Relaxed structures: Pm-3m VTc(110) on Fd-3m ZnGa2O4(110)

4 cells of VTc(110) on 1 of ZnGa2O4(110), with [001] along [1-10]; the film is strained by −2.0% and −2.0% in the plane and +1.8% along its normal. The learned potential PET-MAD placed the film on the substrate, for up to three pairs of terminations. DFT then relaxed up to 6 Å on each side of the interface, with the rest of the substrate held and the rest of the film rigid, and the same atoms of each slab alone.

The strained slab of Pm-3m VTc(110) alone (24 Tc and 24 V atoms), relaxed in r2SCAN+rVV10:
48
Lattice="5.8848 0 0 0 8.3223 0 0 0 24" pbc="T T F"
V 2.313 1.339 6.696
V 5.255 1.339 6.696
Tc 0.842 3.42 6.673
Tc 3.784 3.42 6.673
V 2.313 5.5 6.696
V 5.255 5.5 6.696
Tc 0.842 7.581 6.673
Tc 3.784 7.581 6.673
Tc 0.842 1.339 8.761
Tc 3.784 1.339 8.761
V 2.313 3.42 8.759
V 5.255 3.42 8.759
Tc 0.842 5.501 8.761
Tc 3.784 5.501 8.761
V 2.313 7.581 8.759
V 5.255 7.581 8.759
V 2.313 1.34 10.921
V 5.255 1.34 10.921
Tc 0.842 3.42 10.908
Tc 3.784 3.42 10.908
V 2.313 5.501 10.921
V 5.255 5.501 10.921
Tc 0.842 7.581 10.908
Tc 3.784 7.581 10.908
Tc 0.842 1.34 13.071
Tc 3.785 1.34 13.071
V 2.312 3.42 13.062
V 5.255 3.42 13.062
Tc 0.842 5.501 13.071
Tc 3.785 5.501 13.071
V 2.312 7.582 13.062
V 5.255 7.582 13.062
V 2.315 1.339 15.203
V 5.257 1.339 15.203
Tc 0.843 3.419 15.194
Tc 3.785 3.419 15.194
V 2.315 5.5 15.203
V 5.257 5.5 15.203
Tc 0.843 7.58 15.194
Tc 3.785 7.58 15.194
Tc 0.851 1.337 17.256
Tc 3.793 1.337 17.256
V 2.321 3.419 17.294
V 5.263 3.419 17.294
Tc 0.851 5.498 17.256
Tc 3.793 5.498 17.256
V 2.321 7.58 17.294
V 5.263 7.58 17.294
